Relaxed structures from a DFT study of one Zn atom on free-standing monolayer 1T-SnS2 with one S vacancy in the upper face

They can include metastable forms and reference structures, such as a clean host or a free molecule. Learned potentials proposed many of the starting structures, and made any amorphous part.

A slab (S31Sn16Zn), relaxed in r2SCAN+rVV10:
48
Lattice="14.6204 0 0 -7.3102 12.6617 0 0 0 17" pbc="T T F"
S -5.267 11.309 6.504
S 3.972 2.347 6.859
S -3.613 8.29 7.137
S 0.1 2.085 7.232
S -1.802 11.637 7.182
Sn 2.15 0.858 7.335
S 7.464 2.144 7.271
S -1.781 5.205 7.33
S 9.134 5.252 7.306
S 0.024 8.428 7.292
S 1.794 5.279 7.369
S 5.48 5.327 7.355
S 3.649 8.463 7.411
S 7.267 8.482 7.367
S 1.841 11.626 7.42
S 5.279 11.713 7.45
S 11.107 2.045 7.557
Sn -3.713 10.463 8.415
Sn 5.567 1.1 8.53
Sn -1.825 7.383 8.715
Sn 9.128 7.381 8.718
Sn 3.616 4.247 8.771
Sn 7.317 4.249 8.77
Sn 10.977 4.217 8.843
Sn 1.819 7.416 8.834
Sn -0.002 10.55 8.776
Sn 7.294 10.64 8.827
Sn 9.158 1.059 8.902
Sn -0.009 4.248 8.88
Sn 5.48 7.422 8.866
Sn 3.645 10.557 8.929
Sn 12.815 0.967 9.201
S 3.096 0.155 9.573
Zn 0.8 1.015 9.997
S 5.393 3.06 10.122
S -5.233 9.448 10.134
S -1.93 9.592 10.081
S 7.146 0.049 10.212
S 10.943 6.358 10.193
S 1.73 3.17 10.32
S 9.067 3.189 10.302
S 3.638 6.289 10.294
S 7.319 6.321 10.261
S -0.04 6.413 10.263
S 1.789 9.504 10.319
S -1.818 3.354 10.406
S 5.459 9.482 10.363
S 3.514 12.629 10.496

A slab (S31Sn16Zn), relaxed in r2SCAN+rVV10:
48
Lattice="14.6204 0 0 -7.3102 12.6617 0 0 0 17" pbc="T T F"
S 7.308 8.244 6.833
S 5.443 11.607 6.939
S -3.65 8.439 7.031
S -0.004 8.441 7.033
S 3.642 8.433 7.024
S -5.462 11.621 6.966
S -1.822 11.621 7.024
S 1.807 11.618 7.016
S 7.306 2.125 7.058
S 5.451 5.222 7.061
S 9.167 5.224 7.064
S -1.822 5.251 7.136
S 1.819 5.251 7.136
S 3.611 2.098 7.169
S 11.003 2.098 7.156
S 0.004 2.155 7.236
Sn 7.302 10.369 8.028
Sn 5.499 1.046 8.544
Sn 9.119 1.046 8.534
Sn 7.31 4.213 8.529
Sn -1.819 7.389 8.527
Sn 1.813 7.388 8.526
Sn 5.459 7.361 8.454
Sn 9.158 7.362 8.461
Sn -0.005 10.546 8.481
Sn -3.655 10.568 8.47
Sn 3.644 10.565 8.456
Sn 3.654 4.247 8.614
Sn 10.966 4.241 8.611
Sn 1.9 1.095 8.711
Sn 12.723 1.077 8.675
Sn -0.001 4.228 8.663
S 5.604 9.604 9.817
S 9.005 9.601 9.824
S 7.307 6.379 9.927
S 1.836 9.499 9.946
S 7.312 0.003 9.969
S 5.505 3.178 10.02
S 9.116 3.173 10.016
S -0.003 6.369 10.037
S 3.707 6.403 10.01
S 10.913 6.395 10.012
S -1.841 9.497 9.951
S 3.495 12.544 10.043
S -1.874 3.284 10.144
S -3.488 12.542 10.061
S 1.876 3.312 10.157
Zn 7.305 12.635 10.167

A slab (S31Sn16Zn), relaxed in r2SCAN+rVV10:
48
Lattice="14.6204 0 0 -7.3102 12.6617 0 0 0 17" pbc="T T F"
S 7.356 8.285 6.714
S -5.539 11.625 6.819
S 0.007 2.203 6.884
S 3.738 2.153 6.862
S 5.485 5.214 6.929
S 9.171 5.197 6.928
S -1.836 5.257 6.939
S 1.835 5.279 6.94
S -3.681 8.46 6.877
S 0.003 8.476 6.94
S 5.411 11.545 6.915
S -1.825 11.616 6.919
S 7.364 2.102 6.983
S 3.581 8.495 6.965
S 1.813 11.609 7.017
S 11.057 2.054 7.097
Sn 7.285 10.335 7.98
Sn 1.938 1.143 8.23
Sn 9.145 7.348 8.323
Sn -3.669 10.557 8.333
Sn 5.512 1.047 8.4
Sn 12.976 1.188 8.447
Sn 3.659 4.232 8.412
Sn 7.332 4.203 8.427
Sn 0.004 4.298 8.423
Sn 5.455 7.294 8.387
Sn -1.838 7.407 8.38
Sn 1.81 7.386 8.418
Sn -0.023 10.541 8.443
Sn 9.144 1.052 8.54
Sn 10.98 4.243 8.46
Sn 3.58 10.529 8.456
S 9.013 9.591 9.694
S 1.821 3.154 9.848
S -3.694 12.65 9.81
S 5.47 3.153 9.866
S 9.142 3.211 9.937
S -1.802 3.329 9.94
S 3.594 6.26 9.909
S 7.396 6.301 9.859
S 0.004 6.354 9.885
S 10.919 6.391 9.857
S 1.792 9.43 9.915
S -1.892 9.534 9.86
S 5.65 9.732 9.907
S -0.094 12.635 9.927
S 3.371 12.422 10.214
Zn 5.65 12.041 10.286

A slab (S31Sn16Zn), relaxed in r2SCAN+rVV10:
48
Lattice="14.6204 0 0 -7.3102 12.6617 0 0 0 17" pbc="T T F"
S -5.407 11.569 6.829
S 3.711 2.152 6.941
S 7.307 8.377 6.937
S 7.362 2.128 7.032
S 9.154 5.231 7.032
S 5.473 5.286 7.043
S -3.62 8.407 6.957
S 0.015 8.438 7.012
S -1.776 11.602 6.958
S -0.034 2.115 7.129
S -1.831 5.242 7.079
S 1.814 5.259 7.082
S 3.668 8.47 7.081
S 1.86 11.635 7.078
S 5.469 11.644 7.127
S 11.009 2.091 7.233
Sn 1.915 1.06 8.266
Sn 7.356 10.479 8.258
Sn 5.5 1.054 8.423
Sn 9.153 7.38 8.422
Sn -3.618 10.536 8.37
Sn 3.652 4.239 8.518
Sn 7.306 4.229 8.503
Sn -1.805 7.379 8.473
Sn 1.829 7.391 8.519
Sn 5.471 7.387 8.516
Sn 0.022 10.544 8.473
Sn 9.099 1.055 8.594
Sn -0.01 4.207 8.582
Sn 10.951 4.264 8.595
Sn 3.667 10.576 8.58
Sn 12.661 1.138 8.883
S -5.46 9.54 9.846
S -3.674 12.627 9.848
S 5.466 3.149 9.935
S 7.321 6.363 9.933
S -1.833 9.505 9.902
S 7.213 0.006 9.956
S 1.844 3.074 9.957
S 9.088 3.2 10.024
S 3.675 6.326 10.001
S -3.704 6.422 9.957
S 0.01 6.351 9.984
S 1.821 9.486 9.983
S 5.578 9.538 9.953
Zn -7.248 12.631 10.071
S -1.864 3.454 10.171
S 3.392 12.557 10.17

A slab (S31Sn16Zn), relaxed in r2SCAN+rVV10:
48
Lattice="14.6204 0 0 -7.3102 12.6617 0 0 0 17" pbc="T T F"
Zn 13.129 0.862 6.717
S 0.169 2.3 6.67
S 5.403 11.366 6.674
S 3.847 2.198 6.818
S 7.33 8.229 6.815
S -5.594 11.668 6.773
S 1.834 5.328 7.032
S 5.483 5.274 6.99
S -3.657 8.38 6.981
S 3.611 8.41 7.032
S -1.775 11.639 6.983
S 7.431 2.068 7.099
S 9.234 5.192 7.099
S -1.913 5.266 7.134
S -0.02 8.453 7.051
S 1.792 11.683 7.135
S 11.209 1.969 7.485
Sn 1.982 1.18 8.032
Sn 7.28 10.352 8.028
Sn 5.509 1.057 8.445
Sn 3.669 4.259 8.442
Sn 5.456 7.354 8.44
Sn 9.15 7.362 8.443
Sn -3.681 10.567 8.388
Sn 7.319 4.215 8.526
Sn -0.014 4.268 8.535
Sn -1.836 7.418 8.536
Sn 1.81 7.395 8.515
Sn -0.032 10.542 8.537
Sn 3.606 10.54 8.537
Sn 9.103 1.016 8.738
Sn 10.982 4.271 8.737
Sn 12.811 1.044 9.56
S 3.509 0.094 9.768
S 1.826 2.996 9.811
S 5.63 9.585 9.809
S 8.983 9.577 9.765
S 5.416 3.135 9.929
S 7.304 6.404 9.928
S 3.665 6.325 9.96
S 0.018 6.387 10.004
S -3.711 6.452 10.043
S -1.881 9.528 9.964
S 1.787 9.452 10.004
S -0.132 12.649 10.044
S 9.138 3.167 10.11
S -1.824 3.432 10.328
S 3.428 12.524 10.33

A slab (S31Sn16Zn), relaxed in r2SCAN+rVV10:
48
Lattice="14.6204 0 0 -7.3102 12.6617 0 0 0 17" pbc="T T F"
Zn 14.021 0.351 6.597
S 0.233 2.367 6.824
S 5.382 11.284 6.822
S -5.751 11.767 6.917
S 3.909 2.235 6.971
S 7.335 8.168 6.972
S -3.648 8.32 7.109
S -1.714 11.67 7.108
S 7.46 2.09 7.245
S 9.235 5.166 7.246
S 1.85 5.334 7.222
S 5.501 5.271 7.164
S 3.621 8.401 7.222
S -0.006 8.451 7.223
S -1.857 5.273 7.284
S 1.82 11.643 7.282
S 11.219 1.97 7.566
Sn 2.05 1.259 8.207
Sn 7.251 10.265 8.207
Sn -3.674 10.568 8.507
Sn 5.557 1.059 8.595
Sn 3.7 4.271 8.622
Sn 5.466 7.331 8.622
Sn 9.177 7.328 8.596
Sn 7.347 4.206 8.701
Sn -0.01 4.293 8.734
Sn -1.842 7.411 8.678
Sn 1.82 7.396 8.702
Sn 3.592 10.533 8.732
Sn -0.024 10.561 8.678
Sn 9.179 1.046 8.833
Sn 10.999 4.199 8.833
Sn 12.862 1.021 9.381
S 3.536 0.135 9.91
S 8.967 9.541 9.91
S 1.845 3.033 9.993
S 5.611 9.556 9.992
S 5.453 3.139 10.094
S 7.324 6.379 10.094
S -1.902 9.545 10.088
S 3.683 6.321 10.153
S -3.681 6.397 10.175
S 0.009 6.392 10.183
S 1.785 9.467 10.182
S -0.065 12.66 10.174
S 9.146 3.167 10.267
S -1.788 3.351 10.403
S 3.519 12.543 10.403

A slab (S31Sn16Zn), relaxed in r2SCAN+rVV10:
48
Lattice="14.6204 0 0 -7.3102 12.6617 0 0 0 17" pbc="T T F"
S 3.823 2.195 6.628
S -0.085 2.285 6.588
S 7.315 8.256 6.591
S -5.502 11.565 6.583
S -3.662 8.452 6.741
S 5.472 11.592 6.689
Zn 1.829 1.161 6.847
S 7.399 2.089 6.836
S 9.189 5.199 6.792
S -1.863 5.314 6.791
S 1.837 5.29 6.775
S 5.506 5.252 6.765
S -0.006 8.48 6.78
S 3.653 8.456 6.782
S -1.829 11.639 6.777
S 1.834 11.63 6.829
S 11.117 2.025 6.981
Sn 7.28 10.374 7.822
Sn 5.473 1.075 8.222
Sn -0.017 4.233 8.198
Sn 3.658 4.194 8.189
Sn 5.461 7.344 8.204
Sn 9.159 7.341 8.177
Sn -1.828 7.41 8.238
Sn 1.825 7.402 8.248
Sn -3.693 10.589 8.163
Sn 7.34 4.197 8.255
Sn 11.009 4.191 8.319
Sn 0.006 10.562 8.274
Sn 3.672 10.58 8.261
Sn 9.212 1.043 8.36
Sn 13.07 1.013 8.436
S 9.003 9.609 9.531
S 5.6 9.532 9.588
S 7.261 0.001 9.734
S 5.455 3.158 9.689
S 3.672 6.308 9.69
S -3.682 6.392 9.711
S -0.001 6.357 9.683
S 7.319 6.352 9.665
S -1.883 9.525 9.676
S 1.846 9.492 9.721
S -3.731 12.647 9.663
S 9.145 3.184 9.784
S -1.771 3.312 9.812
S 1.797 3.258 9.753
S 3.665 12.586 9.816
Sn 1.251 0.874 10.417

A slab (S31Sn16Zn), relaxed in r2SCAN+rVV10:
48
Lattice="14.6204 0 0 -7.3102 12.6617 0 0 0 17" pbc="T T F"
S 5.493 11.42 6.585
S 10.749 2.308 6.803
S 7.318 8.215 6.795
S 3.621 8.31 6.929
S 1.83 11.619 6.892
S 7.156 2.123 7.037
S 9.125 5.261 7.042
S -3.621 8.433 7.015
S 0.036 8.408 7.025
S -5.423 11.648 7.044
S 5.372 5.15 7.106
S -1.811 11.63 7.053
S -1.745 5.207 7.208
S 1.759 5.131 7.263
Zn 12.383 0.863 7.372
S 3.465 1.992 7.462
S -0.296 1.946 7.883
Sn 7.354 10.356 7.969
Sn 3.704 10.52 8.205
Sn 9.123 1.112 8.315
Sn 5.466 7.325 8.414
Sn 9.16 7.37 8.449
Sn 0.032 10.545 8.444
Sn 7.271 4.216 8.524
Sn 10.938 4.229 8.537
Sn -1.82 7.395 8.532
Sn 1.83 7.371 8.526
Sn -3.621 10.537 8.502
Sn 5.503 1.025 8.642
Sn 3.601 4.168 8.767
Sn -0.039 4.28 8.901
Sn 1.902 0.869 9.229
S 11.209 0.098 9.55
S 5.602 9.657 9.669
S 9.018 9.546 9.809
S 1.958 9.582 9.843
S 9.115 3.133 9.926
S 7.296 6.376 9.918
S -1.781 9.478 9.947
S 0.2 12.655 9.908
S 3.705 6.432 10.022
S 10.894 6.39 9.981
S 5.539 3.161 10.113
S 0.023 6.493 10.107
S -3.234 12.39 10.243
Sn 13.47 1.196 10.352
S 1.797 3.387 10.401
S -2.028 3.581 10.415
